Relaxed structures: P21/c Co2Al9(101) on P63/mmc V2AlC(0001)

2 cells of Co2Al9(101) on 19 of V2AlC(0001), with [1-1-1] along [7-810]; the film is strained by +1.0% and +0.0% in the plane and −0.2% along its normal. The learned potential PET-MAD placed the film on the substrate, for up to three pairs of terminations. DFT then relaxed up to 6 Å on each side of the interface, with the rest of the substrate held and the rest of the film rigid, and the same atoms of each slab alone.

The interface (128 Al, 38 C, 20 Co and 76 V atoms), relaxed in r2SCAN+rVV10:
262
Lattice="-1.4399 -12.4696 0 10.0791 -7.4818 0 0 0 38.4" pbc="T T F"
Al 8.641 -18.285 7.298
Al 4.321 -15.791 7.298
Al 7.201 -15.791 7.298
Al 0.001 -13.297 7.298
Al 2.881 -13.297 7.298
Al 5.761 -13.297 7.298
Al 8.641 -13.297 7.298
Al 1.441 -10.803 7.298
Al 4.321 -10.803 7.298
Al 7.201 -10.803 7.298
Al 0.001 -8.309 7.298
Al 2.881 -8.309 7.298
Al 5.761 -8.309 7.298
Al 8.641 -8.309 7.298
Al 1.441 -5.815 7.298
Al 4.321 -5.815 7.298
Al 7.201 -5.815 7.298
Al 0.001 -3.321 7.298
Al 2.881 -3.321 7.298
V 5.76 -16.624 9.502
V 8.64 -16.624 9.502
V 1.441 -14.13 9.502
V 4.32 -14.13 9.502
V 7.2 -14.13 9.502
V 0.001 -11.636 9.502
V 2.881 -11.636 9.502
V 5.76 -11.636 9.502
V 8.64 -11.636 9.502
V 1.441 -9.143 9.502
V 4.32 -9.143 9.502
V 7.2 -9.143 9.502
V 0.001 -6.649 9.502
V 2.881 -6.649 9.502
V 5.76 -6.649 9.502
V 8.64 -6.649 9.502
V 1.441 -4.155 9.502
V 4.32 -4.155 9.502
V 0.001 -1.661 9.502
C 7.199 -17.454 10.625
C 2.88 -14.96 10.625
C 5.76 -14.96 10.625
C 8.639 -14.96 10.625
C -1.44 -12.466 10.625
C 1.44 -12.466 10.625
C 4.32 -12.466 10.625
C 7.199 -12.466 10.625
C 0 -9.972 10.625
C 2.88 -9.972 10.625
C 5.76 -9.972 10.625
C 8.639 -9.972 10.625
C 1.44 -7.478 10.625
C 4.32 -7.478 10.625
C 7.199 -7.478 10.625
C 0 -4.984 10.625
C 2.88 -4.984 10.625
C 5.76 -4.984 10.625
C 1.44 -2.49 10.625
V 8.64 -18.286 11.758
V 4.32 -15.792 11.758
V 7.2 -15.792 11.758
V 0 -13.298 11.758
V 2.88 -13.298 11.758
V 5.76 -13.298 11.758
V 8.64 -13.298 11.758
V 1.44 -10.804 11.758
V 4.32 -10.804 11.758
V 7.2 -10.804 11.758
V 0 -8.31 11.758
V 2.88 -8.31 11.758
V 5.76 -8.31 11.758
V 8.64 -8.31 11.758
V 1.44 -5.817 11.758
V 4.32 -5.816 11.758
V 7.2 -5.816 11.758
V 0 -3.323 11.758
V 2.88 -3.323 11.758
Al 5.76 -16.626 13.906
Al 8.639 -16.626 13.906
Al 1.44 -14.132 13.906
Al 4.32 -14.132 13.906
Al 7.199 -14.132 13.906
Al 0 -11.638 13.906
Al 2.88 -11.638 13.906
Al 5.76 -11.638 13.906
Al 8.639 -11.638 13.906
Al 1.44 -9.144 13.906
Al 4.32 -9.144 13.906
Al 7.199 -9.144 13.906
Al 0 -6.651 13.906
Al 2.88 -6.651 13.906
Al 5.76 -6.651 13.906
Al 8.639 -6.651 13.906
Al 1.44 -4.157 13.906
Al 4.32 -4.157 13.906
Al 0 -1.663 13.906
V 4.312 -15.792 16.05
V 7.197 -15.799 16.041
V 8.638 -13.297 16.045
V 7.186 -10.823 16.036
V -0.012 -8.32 16.043
V 8.649 -8.312 16.036
V 1.455 -5.821 16.042
V 0.012 -3.335 16.023
V 8.637 -18.291 16.064
V 0.043 -13.291 16.082
V 2.869 -13.287 16.104
V 5.751 -13.277 16.052
V 1.44 -10.825 16.095
V 4.288 -10.811 16.081
V 2.884 -8.315 16.067
V 5.749 -8.31 16.052
V 4.336 -5.82 16.066
V 7.212 -5.824 16.059
V 2.915 -3.318 16.06
C 5.768 -14.947 17.144
C 8.65 -9.981 17.119
C 7.193 -17.463 17.198
C 2.889 -14.962 17.221
C 8.636 -14.98 17.16
C -1.421 -12.478 17.156
C 7.202 -12.456 17.195
C 4.304 -12.441 17.221
C -0.04 -9.986 17.187
C 2.868 -9.969 17.231
C 5.718 -9.984 17.164
C 1.444 -7.469 17.169
C 4.331 -7.472 17.196
C 7.221 -7.497 17.169
C -0.006 -4.979 17.161
C 2.897 -4.984 17.177
C 5.774 -4.992 17.189
C 1.479 -2.497 17.155
C 1.443 -12.478 17.279
V 7.184 -9.196 18.229
V 1.444 -4.144 18.241
V 0.019 -1.692 18.237
V 5.753 -16.574 18.271
V 8.596 -16.63 18.341
V 4.345 -14.11 18.279
V 7.217 -14.136 18.266
V -0.019 -11.633 18.347
V 5.75 -11.621 18.326
V 8.648 -11.594 18.312
V 1.371 -9.141 18.252
V 4.308 -9.109 18.328
V 5.81 -6.672 18.306
V 8.671 -6.692 18.301
V -0.021 -6.65 18.258
V 2.904 -6.625 18.316
V 4.336 -4.174 18.331
V 1.455 -14.184 18.397
V 2.853 -11.639 18.434
Co 8.588 -9.184 20.002
Al 2.522 -8.342 20.222
Al 6.09 -18.045 20.336
Al 1.25 -5.784 20.269
Al 4.336 -15.617 20.416
Al 8.634 -13.306 20.387
Al 5.937 -13.244 20.365
Co 3.601 -13.11 20.413
Al 4.466 -10.613 20.436
Al -0.194 -8.22 20.443
Al 0.036 -0.079 20.393
Al 6.563 -8.089 20.541
Al 4.78 -5.729 20.492
Al 2.909 -3.567 20.537
Al 0.197 -3.248 20.473
Al 7.09 -15.665 20.637
Al 1.012 -10.536 20.593
Al 7.23 -10.877 20.752
Co 8.598 -17.744 20.869
Al 1.242 -13.253 20.905
Co 4.413 -8.022 21.343
Co 5.469 -14.501 22.242
Al 2.818 -6.44 22.204
Co 1.339 -4.546 22.247
Al 3.009 -11.671 22.318
Al 8.807 -9.079 22.297
Al 3.155 -14.379 22.605
Al 7.055 -18.504 22.715
Al 9.012 -11.896 22.672
Al 2.612 -8.998 22.705
Al 4.845 -16.704 22.878
Al -0.611 -12.118 22.852
Al 5.22 -9.63 22.87
Al 0.278 -6.74 22.881
Al 5.795 -12.275 23.02
Al -0.816 -9.197 23.014
Al 1.443 -2.315 23.107
Al 5.167 -6.661 23.169
Al 7.586 -14.415 23.353
Al 3.398 -4.299 23.52
Co 1.503 -12.984 23.636
Co 7.332 -10.501 23.626
Al 1.263 -10.702 24.13
Al 7.147 -8.2 24.182
Co 1.148 -8.393 24.531
Al 5.143 -14.544 24.596
Co 6.953 -5.889 24.563
Al 0.864 -4.596 24.611
Al 7.113 -16.572 24.893
Al 9.246 -9.734 24.93
Al 2.801 -6.613 24.928
Al 3.405 -12.209 24.97
Al 2.294 -14.687 25.243
Al 8.053 -12.193 25.243
Al 7.684 -19.238 25.315
Al 3.364 -9.262 25.315
Al 0.189 -12.585 25.608
Al 5.949 -10.091 25.608
Al -0.517 -6.97 25.647
Al 5.242 -4.476 25.647
Al -0.358 -9.772 25.934
Al 5.401 -7.278 25.934
Co 7.165 -14.389 25.965
Co 2.845 -4.413 25.965
Al 5.614 -12.67 26.42
Al 1.295 -2.695 26.42
Co 4.083 -10.945 26.923
Co 9.842 -8.451 26.923
Al 1.532 -8.075 26.963
Al 7.292 -5.581 26.963
Al 5.256 -15.229 27.298
Al 1.71 -10.885 27.283
Al 7.469 -8.39 27.283
Al 0.937 -5.254 27.298
Al 7.863 -16.06 27.583
Al 3.544 -6.084 27.583
Al 3.21 -13.162 27.654
Al 8.969 -10.668 27.654
Al 7.819 -13.129 27.883
Al 3.499 -3.153 27.883
Al 8.554 -18.726 27.988
Al 4.235 -8.75 27.988
Al 0.353 -13.335 28.267
Al 6.112 -10.841 28.267
Co 0.031 -9.432 28.394
Co 5.791 -6.938 28.394
Al -0.156 -7.163 28.849
Al 5.603 -4.669 28.849
Co 3.898 -14.881 29.303
Co -0.422 -4.905 29.303
Al 3.604 -11.008 29.418
Al 9.364 -8.514 29.418
Al 2.022 -8.616 29.612
Al 7.782 -6.122 29.612
Al 5.374 -13.056 29.844
Al 1.054 -3.08 29.844
Al 6.108 -15.619 29.926
Al 0.817 -11.169 29.917
Al 6.576 -8.676 29.917
Al 1.788 -5.643 29.926
Al 8.546 -16.646 30.212
Al 4.227 -6.671 30.212
Al 2.265 -13.484 30.262
Al 8.024 -10.99 30.262
Al 7.994 -13.724 30.519
Al 3.674 -3.748 30.519
Co -0.061 -13.285 30.572
Co 5.699 -10.791 30.572
Al 8.517 -19.097 31.183
Al 4.198 -9.121 31.183

The strained slab of P21/c Co2Al9(101) alone (90 Al and 20 Co atoms), relaxed in r2SCAN+rVV10:
110
Lattice="-1.4399 -12.4696 0 10.0791 -7.4818 0 0 0 25.6" pbc="T T F"
Co 2.881 -11.49 7.154
Al 2.533 -8.962 7.224
Co 8.64 -8.997 7.154
Al 8.291 -6.468 7.223
Al -0.976 -12.695 7.441
Al 4.784 -10.2 7.441
Al 4.316 -15.746 7.666
Al 4.642 -12.944 7.695
Al -0.004 -5.77 7.666
Al 0.323 -2.968 7.695
Al -0.28 -8.372 7.835
Al 5.48 -5.879 7.835
Al 0.84 -10.744 8.01
Al 6.6 -8.25 8.013
Al 1.633 -13.317 8.076
Al 7.392 -10.823 8.076
Al 7.469 -13.501 8.2
Al 3.15 -3.525 8.2
Co 8.668 -17.936 8.472
Co 4.349 -7.96 8.472
Al 7.111 -16.25 8.562
Al 2.792 -6.274 8.562
Co 5.646 -14.537 9.264
Co 1.326 -4.561 9.264
Al 3.097 -11.482 9.459
Al 8.857 -8.989 9.46
Al 3.287 -14.409 9.892
Al 9.047 -11.915 9.892
Al 2.581 -8.69 9.931
Al 8.34 -6.197 9.931
Al -0.609 -12.129 10.092
Al 5.15 -9.635 10.093
Al 4.788 -16.745 10.164
Al 0.468 -6.77 10.164
Al 5.773 -12.267 10.286
Al 1.453 -2.291 10.286
Al -0.827 -9.212 10.456
Al 4.932 -6.718 10.456
Al 7.682 -14.413 10.743
Al 3.362 -4.437 10.743
Co 1.591 -12.981 10.798
Co 7.35 -10.487 10.798
Al 1.354 -10.687 11.307
Al 7.113 -8.193 11.307
Al 5.188 -14.531 11.792
Co 1.159 -8.403 11.803
Co 6.918 -5.91 11.803
Al 0.869 -4.556 11.792
Al 7.064 -16.597 12.146
Al 3.49 -12.208 12.118
Al 9.249 -9.714 12.118
Al 2.744 -6.621 12.146
Al 2.308 -14.684 12.45
Al 8.067 -12.19 12.45
Al 7.697 -19.235 12.522
Al 3.378 -9.259 12.522
Al 0.203 -12.582 12.814
Al 5.963 -10.088 12.814
Al -0.504 -6.966 12.854
Al 5.256 -4.472 12.854
Al -0.345 -9.769 13.14
Al 5.415 -7.275 13.14
Co 7.178 -14.386 13.171
Co 2.859 -4.41 13.171
Al 5.628 -12.667 13.627
Al 1.308 -2.691 13.627
Co 4.096 -10.941 14.129
Co 9.856 -8.447 14.129
Al 1.546 -8.072 14.169
Al 7.306 -5.578 14.169
Al 5.27 -15.226 14.505
Al 1.723 -10.881 14.49
Al 7.482 -8.387 14.49
Al 0.95 -5.25 14.505
Al 7.877 -16.056 14.79
Al 3.557 -6.081 14.79
Al 3.223 -13.159 14.86
Al 8.983 -10.665 14.86
Al 7.832 -13.126 15.089
Al 3.513 -3.15 15.089
Al 8.568 -18.722 15.195
Al 4.248 -8.747 15.195
Al 0.366 -13.331 15.474
Al 6.126 -10.837 15.474
Co 0.045 -9.429 15.601
Co 5.804 -6.935 15.601
Al -0.143 -7.16 16.055
Al 5.617 -4.666 16.055
Co 3.911 -14.877 16.51
Co -0.408 -4.902 16.51
Al 3.618 -11.005 16.624
Al 9.377 -8.511 16.624
Al 2.036 -8.612 16.818
Al 7.795 -6.118 16.818
Al 6.121 -15.616 17.133
Al 5.388 -13.053 17.05
Al 0.83 -11.166 17.124
Al 6.59 -8.672 17.124
Al 1.802 -5.64 17.133
Al 1.068 -3.077 17.05
Al 8.56 -16.643 17.418
Al 4.24 -6.667 17.418
Al 2.278 -13.48 17.469
Al 8.038 -10.986 17.469
Al 8.008 -13.72 17.725
Al 3.688 -3.745 17.725
Co -0.047 -13.282 17.779
Co 5.712 -10.787 17.779
Al 8.531 -19.094 18.39
Al 4.211 -9.118 18.39

The interface (128 Al, 38 C, 20 Co and 76 V atoms), relaxed in r2SCAN+rVV10:
262
Lattice="-1.4399 -12.4696 0 10.0791 -7.4818 0 0 0 38.4" pbc="T T F"
Al 8.641 -18.285 7.477
Al 4.321 -15.791 7.477
Al 7.201 -15.791 7.477
Al 0.001 -13.297 7.477
Al 2.881 -13.297 7.477
Al 5.761 -13.297 7.477
Al 8.641 -13.297 7.477
Al 1.441 -10.803 7.477
Al 4.321 -10.803 7.477
Al 7.201 -10.803 7.477
Al 0.001 -8.309 7.477
Al 2.881 -8.309 7.477
Al 5.761 -8.309 7.477
Al 8.641 -8.309 7.477
Al 1.441 -5.815 7.477
Al 4.321 -5.815 7.477
Al 7.201 -5.815 7.477
Al 0.001 -3.321 7.477
Al 2.881 -3.321 7.477
V 5.76 -16.624 9.682
V 8.64 -16.624 9.682
V 1.441 -14.13 9.682
V 4.32 -14.13 9.682
V 7.2 -14.13 9.682
V 0.001 -11.636 9.682
V 2.881 -11.636 9.682
V 5.76 -11.636 9.682
V 8.64 -11.636 9.682
V 1.441 -9.143 9.682
V 4.32 -9.143 9.682
V 7.2 -9.143 9.682
V 0.001 -6.649 9.682
V 2.881 -6.649 9.682
V 5.76 -6.649 9.682
V 8.64 -6.649 9.682
V 1.441 -4.155 9.682
V 4.32 -4.155 9.682
V 0.001 -1.661 9.682
C 7.199 -17.454 10.805
C 2.88 -14.96 10.805
C 5.76 -14.96 10.805
C 8.639 -14.96 10.805
C -1.44 -12.466 10.805
C 1.44 -12.466 10.805
C 4.32 -12.466 10.805
C 7.199 -12.466 10.805
C 0 -9.972 10.805
C 2.88 -9.972 10.805
C 5.76 -9.972 10.805
C 8.639 -9.972 10.805
C 1.44 -7.478 10.805
C 4.32 -7.478 10.805
C 7.199 -7.478 10.805
C 0 -4.984 10.805
C 2.88 -4.984 10.805
C 5.76 -4.984 10.805
C 1.44 -2.49 10.805
V 8.64 -18.286 11.937
V 4.32 -15.792 11.937
V 7.2 -15.792 11.937
V 0 -13.298 11.937
V 2.88 -13.298 11.937
V 5.76 -13.298 11.937
V 8.64 -13.298 11.937
V 1.44 -10.804 11.937
V 4.32 -10.804 11.937
V 7.2 -10.804 11.937
V 0 -8.31 11.937
V 2.88 -8.31 11.937
V 5.76 -8.31 11.937
V 8.64 -8.31 11.937
V 1.44 -5.817 11.937
V 4.32 -5.816 11.937
V 7.2 -5.816 11.937
V 0 -3.323 11.937
V 2.88 -3.323 11.937
Al 5.76 -16.626 14.086
Al 8.639 -16.626 14.086
Al 1.44 -14.132 14.086
Al 4.32 -14.132 14.086
Al 7.199 -14.132 14.086
Al 0 -11.638 14.086
Al 2.88 -11.638 14.086
Al 5.76 -11.638 14.086
Al 8.639 -11.638 14.086
Al 1.44 -9.144 14.086
Al 4.32 -9.144 14.086
Al 7.199 -9.144 14.086
Al 0 -6.651 14.086
Al 2.88 -6.651 14.086
Al 5.76 -6.651 14.086
Al 8.639 -6.651 14.086
Al 1.44 -4.157 14.086
Al 4.32 -4.157 14.086
Al 0 -1.663 14.086
V 8.642 -18.297 16.233
V 4.318 -15.788 16.241
V 7.192 -15.8 16.239
V -0.017 -13.3 16.236
V 2.886 -13.287 16.23
V 8.625 -13.296 16.245
V 1.432 -10.814 16.206
V 4.349 -10.811 16.225
V -0.018 -8.315 16.222
V 2.878 -8.293 16.209
V 5.754 -8.303 16.231
V 8.653 -8.315 16.233
V 1.44 -5.807 16.242
V 7.189 -5.816 16.233
V 0.008 -3.323 16.244
V 2.873 -3.322 16.245
V 5.766 -13.285 16.27
V 7.207 -10.819 16.265
V 4.313 -5.803 16.253
C 2.864 -14.947 17.345
C 1.43 -12.458 17.333
C 0.009 -9.994 17.341
C 2.883 -9.961 17.287
C 1.423 -7.478 17.345
C 7.184 -7.458 17.346
C 7.225 -17.471 17.351
C 5.741 -14.969 17.381
C 8.589 -14.98 17.361
C -1.436 -12.471 17.387
C 7.2 -12.453 17.422
C 4.34 -12.445 17.387
C 5.782 -9.968 17.371
C 8.662 -9.979 17.361
C 4.289 -7.472 17.361
C 0.019 -5.005 17.365
C 2.886 -4.962 17.388
C 5.758 -4.989 17.386
C 1.418 -2.492 17.382
V 2.879 -11.611 18.442
V 1.458 -9.161 18.416
V 4.308 -9.163 18.428
V 7.242 -9.117 18.444
V -0.061 -6.709 18.446
V 5.805 -16.672 18.453
V 8.684 -16.659 18.501
V 1.42 -14.107 18.453
V 4.269 -14.126 18.457
V 7.145 -14.124 18.497
V 0.009 -11.646 18.515
V 8.687 -11.646 18.516
V 5.707 -6.671 18.505
V 8.635 -6.654 18.459
V 2.835 -6.626 18.479
V 1.45 -4.146 18.518
V 4.339 -4.11 18.498
V -0.017 -1.649 18.547
V 5.785 -11.572 18.599
Co 2.367 -12.87 20.281
Co 7.903 -10.416 20.352
Al 4.663 -15.806 20.532
Al 7.678 -15.59 20.536
Al 5.809 -8.561 20.505
Al 3.048 -8.221 20.482
Al 0.74 -5.724 20.483
Al 1.311 -10.742 20.62
Al 7.006 -5.962 20.604
Al 3.849 -10.628 20.706
Al 0.283 -8.329 20.66
Al 0.212 -3.155 20.682
Al 8.436 -18.266 20.794
Al 0.067 -13.209 20.775
Al 4.732 -13.059 20.757
Al 7.861 -12.835 20.807
Al 8.658 -8.233 20.805
Al 4.087 -5.525 20.767
Al 3.432 -2.815 20.811
Al 6.161 -10.918 21.796
Co 1.993 -4.435 21.817
Co 6.253 -14.407 21.889
Al 6.381 -16.71 22.512
Co 2.171 -9.154 22.506
Al 2.155 -6.751 22.459
Al 2.497 -13.002 22.613
Co 8.189 -6.557 22.606
Al 8.546 -10.438 22.751
Al 6.618 -8.441 23.022
Al 4.26 -15.188 23.075
Al 0.11 -5.148 23.134
Al 0.678 -10.958 23.164
Al 1.346 -2.654 23.195
Al 5.87 -5.841 23.325
Al 5.45 -12.834 23.524
Al 4.011 -10.547 23.527
Al 0.131 -8.273 23.483
Al 9.889 -7.994 23.482
Al 7.699 -14.834 23.703
Al 3.398 -4.838 23.655
Al 3.939 -7.827 23.95
Al 8.234 -17.712 24.013
Co 0.677 -13.082 24.211
Co 6.441 -10.601 24.167
Al 2.212 -14.78 24.638
Al 7.977 -12.306 24.563
Al 7.822 -6.937 25.037
Co -0.545 -6.529 25.036
Co 5.2 -4.064 25.022
Al 2.031 -9.428 25.057
Al 6.157 -16.6 25.407
Al 1.865 -6.622 25.37
Al 2.545 -12.24 25.456
Al 8.304 -9.746 25.456
Al -0.035 -11.397 25.738
Al 5.725 -8.903 25.738
Al 4.654 -14.328 25.81
Al 0.334 -4.352 25.81
Al 5.831 -11.885 26.101
Al -0.664 -8.76 26.075
Al 5.096 -6.266 26.075
Al 1.511 -1.909 26.101
Co 7.828 -18.021 26.443
Al 7.519 -14.174 26.436
Co 3.508 -8.046 26.443
Al 3.2 -4.198 26.436
Al 3.71 -10.336 26.926
Al 9.469 -7.842 26.926
Co 3.944 -12.624 27.448
Co 9.704 -10.13 27.448
Al 4.246 -16.554 27.494
Al -0.074 -6.578 27.494
Al 1.532 -8.841 27.792
Al 7.291 -6.347 27.792
Al 2.37 -14.413 27.918
Al 8.13 -11.919 27.918
Al 7.129 -16.388 28.064
Al 1.728 -11.782 28.108
Al 7.488 -9.288 28.108
Al 2.81 -6.412 28.064
Al 5.615 -14.074 28.349
Al -0.804 -10.811 28.279
Al 4.955 -8.317 28.279
Al 1.295 -4.098 28.349
Al 5.474 -11.144 28.748
Al 1.155 -1.169 28.748
Co 7.968 -14.181 28.97
Co 3.649 -4.205 28.97
Al -0.645 -8.409 29.668
Al 5.114 -5.915 29.668
Co 0.917 -10.104 29.773
Co 6.676 -7.61 29.773
Al 4.058 -15.674 30.07
Al 3.912 -12.977 30.09
Al 9.672 -10.483 30.09
Al 3.179 -10.395 30.12
Al 8.938 -7.901 30.12
Al -0.261 -5.698 30.07
Al 6.351 -17.97 30.385
Al 2.031 -7.994 30.385
Al 7.015 -12.535 30.498
Al 2.696 -2.56 30.498
Al 6.685 -15.361 30.576
Al 2.366 -5.385 30.576
Al 1.329 -12.312 30.783
Al 7.088 -9.818 30.783
Al -0.949 -11.071 30.972
Co 5.189 -11.128 31.045
Al 4.81 -8.577 30.972
Co 0.869 -1.152 31.045

The strained slab of P21/c Co2Al9(101) alone (90 Al and 20 Co atoms), relaxed in r2SCAN+rVV10:
110
Lattice="-1.4399 -12.4696 0 10.0791 -7.4818 0 0 0 25.6" pbc="T T F"
Al 0.787 -11.197 7.193
Al 6.549 -8.701 7.195
Al 4.585 -15.825 7.778
Co 2.257 -12.867 7.818
Co 8.017 -10.374 7.819
Al 0.263 -5.842 7.777
Al 4.565 -13.134 8.114
Al 0.698 -8.743 8.134
Al 6.459 -6.246 8.132
Al 0.248 -3.152 8.116
Al 3.171 -10.797 8.427
Al 8.933 -8.303 8.427
Al 8.448 -15.11 8.527
Al 7.718 -12.633 8.504
Al 4.127 -5.137 8.527
Al 3.402 -2.657 8.506
Al 8.702 -18.221 8.783
Al 4.383 -8.242 8.783
Al 0.185 -13.118 8.948
Al 5.944 -10.623 8.947
Co 6.221 -14.479 9.12
Co 1.901 -4.503 9.12
Al 6.504 -16.755 9.396
Al 2.181 -6.779 9.397
Co 2.357 -9.034 9.935
Co 8.116 -6.541 9.936
Al 2.671 -12.95 10.117
Al 8.43 -10.457 10.117
Al 4.333 -15.282 10.431
Al 0.825 -10.871 10.369
Al 6.584 -8.377 10.37
Al 0.012 -5.306 10.431
Al 5.507 -12.764 10.707
Al 1.188 -2.789 10.709
Al 0.106 -8.174 10.773
Al 5.865 -5.678 10.771
Al 7.486 -14.874 11.145
Al 4.025 -10.501 11.089
Al 9.785 -8.007 11.089
Al 3.168 -4.899 11.145
Al 8.136 -17.645 11.387
Al 3.816 -7.669 11.387
Co 0.643 -13.055 11.495
Co 6.402 -10.561 11.495
Al 2.169 -14.794 11.928
Al 7.928 -12.3 11.929
Al 1.962 -9.394 12.43
Al 7.72 -6.899 12.43
Co -0.62 -6.518 12.424
Co 5.14 -4.024 12.424
Al 6.074 -16.588 12.777
Al 2.502 -12.213 12.805
Al 8.261 -9.719 12.805
Al 1.755 -6.613 12.776
Al -0.077 -11.369 13.086
Al 5.682 -8.875 13.086
Al 4.611 -14.3 13.159
Al 0.291 -4.325 13.159
Al 5.788 -11.857 13.45
Al -0.707 -8.733 13.424
Al 5.053 -6.239 13.424
Al 1.468 -1.881 13.45
Co 7.785 -17.994 13.792
Al 7.476 -14.146 13.785
Co 3.465 -8.018 13.792
Al 3.157 -4.17 13.785
Al 3.667 -10.309 14.275
Al 9.426 -7.815 14.275
Al 4.203 -16.526 14.843
Co 3.902 -12.597 14.797
Co 9.661 -10.103 14.797
Al -0.117 -6.55 14.843
Al 1.489 -8.813 15.141
Al 7.248 -6.319 15.141
Al 2.327 -14.385 15.266
Al 8.087 -11.891 15.266
Al 7.086 -16.36 15.413
Al 2.767 -6.384 15.413
Al 1.685 -11.755 15.456
Al 7.445 -9.261 15.456
Al -0.847 -10.784 15.628
Al 4.912 -8.29 15.628
Al 5.572 -14.046 15.697
Al 1.252 -4.071 15.697
Al 5.431 -11.117 16.097
Al 1.112 -1.141 16.097
Co 7.925 -14.153 16.319
Co 3.606 -4.178 16.319
Al -0.688 -8.382 17.017
Al 5.071 -5.888 17.017
Co 0.874 -10.076 17.122
Co 6.633 -7.583 17.122
Al 4.015 -15.646 17.419
Al 3.869 -12.95 17.439
Al 9.629 -10.456 17.439
Al -0.304 -5.671 17.419
Al 3.136 -10.367 17.469
Al 8.895 -7.873 17.469
Al 6.308 -17.942 17.734
Al 1.988 -7.966 17.734
Al 6.972 -12.508 17.847
Al 2.653 -2.532 17.847
Al 6.642 -15.333 17.924
Al 2.323 -5.357 17.924
Al 1.286 -12.284 18.132
Al 7.045 -9.79 18.132
Al -0.992 -11.044 18.321
Al 4.767 -8.55 18.321
Co 5.146 -11.1 18.394
Co 0.827 -1.125 18.394
